Relaxed structures: Fm-3m Na2O(111) on R-3m Th3N4(0001)

7 cells of Na2O(111) on 7 of Th3N4(0001), with [3-2-1] along [41-50]; the film is strained by +0.3% and +0.3% in the plane and −0.1% along its normal. The learned potential PET-MAD placed the film on the substrate, for up to three pairs of terminations. DFT then relaxed up to 6 Å on each side of the interface, with the rest of the substrate held and the rest of the film rigid, and the same atoms of each slab alone.

The interface (56 N, 84 Na, 42 O and 42 Th atoms), relaxed in r2SCAN+rVV10:
224
Lattice="-1.936 10.0598 0 -7.744 -6.7065 0 0 0 50.4" pbc="T T F"
N -7.761 -2.251 6.982
N -3.889 -2.251 6.982
N -5.825 1.102 6.982
N -1.953 1.102 6.982
N -7.761 4.456 6.982
N -3.889 4.456 6.982
N -1.953 7.809 6.982
Th -7.761 -4.488 7.553
Th -5.825 -1.134 7.553
Th -1.953 -1.134 7.553
Th -7.761 2.219 7.553
Th -3.889 2.219 7.553
Th -5.825 5.572 7.553
Th -1.953 5.572 7.553
N -5.803 -3.355 9.375
N -7.739 -0.002 9.375
N -3.867 -0.002 9.375
N -9.675 3.352 9.375
N -5.803 3.352 9.375
N -1.931 3.352 9.375
N -3.867 6.705 9.375
Th -7.758 -2.248 10.585
Th -3.887 -2.248 10.585
Th -5.822 1.105 10.585
Th -1.95 1.105 10.585
Th -7.758 4.459 10.585
Th -3.886 4.458 10.585
Th -1.95 7.812 10.585
N -7.744 -4.471 11.769
N -5.808 -1.118 11.769
N -1.936 -1.118 11.769
N -7.744 2.236 11.769
N -3.872 2.236 11.769
N -5.808 5.589 11.769
N -1.936 5.589 11.769
Th -5.808 -3.353 13.612
Th -7.744 0 13.612
Th -3.872 0 13.612
Th 0 0 13.612
Th -5.808 3.353 13.612
Th -1.936 3.353 13.612
Th -3.872 6.707 13.612
N -7.744 -2.235 14.188
N -3.872 -2.235 14.188
N -5.808 1.118 14.188
N -1.936 1.118 14.188
N -7.744 4.471 14.188
N -3.872 4.471 14.188
N -1.936 7.824 14.188
N -5.808 -3.353 16.064
N -7.744 0 16.064
N -3.872 0 16.064
N 0 0 16.064
N -5.808 3.353 16.064
N -1.936 3.353 16.064
N -3.872 6.707 16.064
Th -7.744 -2.235 16.639
Th -3.872 -2.235 16.639
Th -5.808 1.118 16.639
Th -1.936 1.118 16.639
Th -7.744 4.471 16.639
Th -3.872 4.471 16.639
Th -1.936 7.824 16.639
N -7.744 -4.471 18.483
N -5.808 -1.118 18.483
N -1.936 -1.118 18.483
N -7.744 2.236 18.483
N -3.872 2.236 18.483
N -5.808 5.589 18.483
N -1.936 5.589 18.483
Th -5.817 -3.352 19.635
Th -3.867 0.01 19.634
Th -3.867 6.699 19.635
Th -7.742 0.036 19.727
Th -9.65 3.335 19.728
Th -5.839 3.339 19.728
Th -1.936 3.354 19.656
N -5.686 1.082 20.831
N -7.77 4.594 20.83
N -2.028 7.74 20.828
N -7.761 -2.184 20.875
N -3.874 -2.235 20.916
N -1.881 1.107 20.876
N -3.906 4.431 20.874
Th -7.761 -4.51 22.637
Th -5.775 -1.125 22.638
Th -1.958 -1.14 22.636
Th -3.898 2.27 22.638
Th -5.818 5.622 22.638
Th -1.895 5.595 22.636
N -1.936 3.355 23.195
N -5.841 -3.358 23.293
N -3.859 0.032 23.294
N -3.853 6.684 23.289
N -7.691 -0.116 23.384
N -0.125 0.01 23.384
N -5.735 3.458 23.385
Th -7.742 2.235 23.542
O -7.74 2.229 25.699
Na -6.913 -0.146 25.822
Na -6.09 4.116 25.82
Na -2.459 9.383 25.822
Na -7.378 -3.569 25.939
Na -3.862 -2.259 25.948
Na -3.238 1.44 25.932
Na -2.892 5.4 25.943
O -5.186 -4.041 26.898
O -8.299 -1.614 26.894
O -4.743 -0.219 26.899
O -1.086 1.259 26.892
O -4.134 3.635 26.893
O -3.591 7.542 26.902
Na -6.627 -5.707 27.49
Na -5.449 1.86 27.506
Na -1.439 7.119 27.512
Na -1.924 3.325 27.56
Na -6.049 -1.967 27.686
Na -2.517 -0.51 27.69
Na -4.954 5.761 27.688
Na -5.236 -4.039 29.23
Na -8.305 -1.629 29.203
Na -4.714 -0.182 29.234
Na -1.086 1.272 29.2
Na -4.121 3.635 29.202
Na -3.573 7.499 29.236
Na -7.732 2.211 29.441
O -6.077 -1.959 30.046
O -2.492 -0.492 30.047
O -9.099 0.482 29.987
O -5.552 1.892 29.986
O -1.924 3.328 30.035
O -8.546 4.257 29.986
O -4.95 5.73 30.047
Na -7.46 -3.7 30.798
Na -3.862 -2.261 30.81
Na -6.898 0.083 30.814
Na -3.305 1.577 30.797
Na -6.307 3.998 30.814
Na -2.751 5.401 30.798
Na -2.249 9.258 30.814
Na -6.073 -1.941 32.397
Na -2.478 -0.504 32.397
Na -9.116 0.454 32.397
Na -5.52 1.891 32.397
Na -1.925 3.328 32.397
Na -8.562 4.286 32.397
Na -4.967 5.723 32.397
O -7.456 -3.698 33.184
O -3.861 -2.261 33.184
O -6.903 0.135 33.184
O -3.307 1.572 33.184
O -6.35 3.967 33.184
O -2.754 5.404 33.184
O -2.201 9.236 33.184
Na -5.243 -4.017 33.972
Na -8.286 -1.622 33.972
Na -4.69 -0.185 33.972
Na -1.095 1.252 33.972
Na -7.733 2.21 33.972
Na -4.137 3.648 33.972
Na -3.584 7.48 33.972
Na -7.456 -3.698 35.547
Na -3.861 -2.261 35.547
Na -6.903 0.135 35.547
Na -3.307 1.572 35.547
Na -6.35 3.967 35.547
Na -2.754 5.404 35.547
Na -2.201 9.236 35.547
O -5.243 -4.017 36.334
O -8.286 -1.622 36.334
O -4.69 -0.185 36.334
O -1.095 1.252 36.334
O -7.733 2.21 36.334
O -4.137 3.648 36.334
O -3.584 7.48 36.334
Na -6.073 -1.941 37.122
Na -2.478 -0.504 37.122
Na -9.116 0.454 37.122
Na -5.52 1.891 37.122
Na -1.925 3.328 37.122
Na -8.562 4.286 37.122
Na -4.967 5.723 37.122
Na -5.243 -4.017 38.697
Na -8.286 -1.622 38.697
Na -4.69 -0.185 38.697
Na -1.095 1.252 38.697
Na -7.733 2.21 38.697
Na -4.137 3.648 38.697
Na -3.584 7.48 38.697
O -6.07 -1.942 39.482
O -2.474 -0.505 39.482
O -9.112 0.453 39.482
O -5.517 1.89 39.482
O -1.921 3.328 39.482
O -8.559 4.286 39.482
O -4.964 5.723 39.482
Na -7.456 -3.7 40.258
Na -3.861 -2.262 40.258
Na -6.903 0.133 40.258
Na -3.307 1.57 40.258
Na -6.35 3.965 40.258
Na -2.754 5.402 40.258
Na -2.201 9.235 40.258
Na -6.068 -1.941 41.835
Na -2.472 -0.504 41.835
Na -9.11 0.454 41.835
Na -5.515 1.891 41.835
Na -1.919 3.328 41.835
Na -8.557 4.287 41.835
Na -4.962 5.724 41.835
O -7.452 -3.697 42.638
O -3.857 -2.26 42.638
O -6.899 0.135 42.638
O -3.303 1.572 42.638
O -6.346 3.967 42.638
O -2.75 5.405 42.638
O -2.197 9.237 42.638
Na -5.239 -4.019 43.458
Na -8.281 -1.624 43.458
Na -4.685 -0.187 43.458
Na -1.09 1.25 43.458
Na -7.728 2.208 43.458
Na -4.132 3.645 43.458
Na -3.579 7.478 43.458

The strained slab of Fm-3m Na2O(111) alone (84 Na and 42 O atoms), relaxed in r2SCAN+rVV10:
126
Lattice="-1.936 10.0598 0 -7.744 -6.7065 0 0 0 30.72" pbc="T T F"
Na -7.454 -3.696 6.654
Na -3.859 -2.259 6.654
Na -6.901 0.136 6.654
Na -3.306 1.573 6.654
Na -6.348 3.968 6.654
Na -2.753 5.405 6.654
Na -2.2 9.238 6.654
O -5.242 -4.015 7.465
O -8.284 -1.62 7.465
O -4.689 -0.183 7.465
O -1.093 1.254 7.465
O -7.731 2.212 7.465
O -4.135 3.649 7.465
O -3.582 7.481 7.465
Na -6.071 -1.94 8.252
Na -2.476 -0.503 8.252
Na -9.114 0.456 8.252
Na -5.518 1.893 8.252
Na -1.923 3.33 8.252
Na -8.56 4.288 8.252
Na -4.965 5.725 8.252
Na -5.242 -4.015 9.834
Na -8.284 -1.62 9.834
Na -4.689 -0.183 9.834
Na -1.093 1.255 9.834
Na -7.731 2.213 9.834
Na -4.136 3.65 9.834
Na -3.582 7.482 9.834
O -6.071 -1.939 10.626
O -2.476 -0.502 10.626
O -9.114 0.456 10.626
O -5.518 1.893 10.626
O -1.923 3.331 10.626
O -8.56 4.289 10.626
O -4.965 5.726 10.626
Na -7.454 -3.695 11.412
Na -3.859 -2.258 11.412
Na -6.901 0.137 11.412
Na -3.305 1.574 11.412
Na -6.348 3.969 11.412
Na -2.752 5.406 11.412
Na -2.199 9.239 11.412
Na -6.071 -1.938 12.992
Na -2.476 -0.501 12.992
Na -9.113 0.457 12.992
Na -5.518 1.894 12.992
Na -1.923 3.331 12.992
Na -8.56 4.289 12.992
Na -4.965 5.727 12.992
O -7.454 -3.694 13.779
O -3.859 -2.257 13.779
O -6.901 0.138 13.779
O -3.305 1.575 13.779
O -6.348 3.97 13.779
O -2.752 5.407 13.779
O -2.199 9.239 13.779
Na -5.241 -4.014 14.567
Na -8.284 -1.619 14.567
Na -4.688 -0.181 14.567
Na -1.093 1.256 14.567
Na -7.731 2.214 14.567
Na -4.135 3.651 14.567
Na -3.582 7.483 14.567
Na -7.454 -3.694 16.142
Na -3.859 -2.257 16.142
Na -6.901 0.138 16.142
Na -3.305 1.575 16.142
Na -6.348 3.97 16.142
Na -2.752 5.407 16.142
Na -2.199 9.239 16.142
O -5.241 -4.014 16.929
O -8.284 -1.619 16.929
O -4.688 -0.181 16.929
O -1.093 1.256 16.929
O -7.731 2.214 16.929
O -4.135 3.651 16.929
O -3.582 7.483 16.929
Na -6.071 -1.938 17.716
Na -2.476 -0.501 17.716
Na -9.113 0.457 17.716
Na -5.518 1.894 17.716
Na -1.923 3.331 17.716
Na -8.56 4.289 17.716
Na -4.965 5.727 17.716
Na -5.241 -4.014 19.291
Na -8.284 -1.619 19.291
Na -4.688 -0.181 19.291
Na -1.093 1.256 19.291
Na -7.731 2.214 19.291
Na -4.135 3.651 19.291
Na -3.582 7.483 19.291
O -6.068 -1.939 20.076
O -2.473 -0.501 20.076
O -9.11 0.457 20.076
O -5.515 1.894 20.076
O -1.919 3.331 20.076
O -8.557 4.289 20.076
O -4.962 5.726 20.076
Na -7.454 -3.696 20.853
Na -3.859 -2.259 20.853
Na -6.901 0.136 20.853
Na -3.305 1.573 20.853
Na -6.348 3.968 20.853
Na -2.752 5.406 20.853
Na -2.199 9.238 20.853
Na -6.066 -1.938 22.429
Na -2.471 -0.5 22.429
Na -9.108 0.458 22.429
Na -5.513 1.895 22.429
Na -1.917 3.332 22.429
Na -8.555 4.29 22.429
Na -4.96 5.727 22.429
O -7.45 -3.694 23.233
O -3.855 -2.257 23.233
O -6.897 0.139 23.233
O -3.301 1.576 23.233
O -6.344 3.971 23.233
O -2.748 5.408 23.233
O -2.195 9.24 23.233
Na -5.236 -4.016 24.052
Na -8.279 -1.621 24.052
Na -4.683 -0.184 24.052
Na -1.088 1.253 24.052
Na -7.726 2.212 24.052
Na -4.13 3.649 24.052
Na -3.577 7.481 24.052
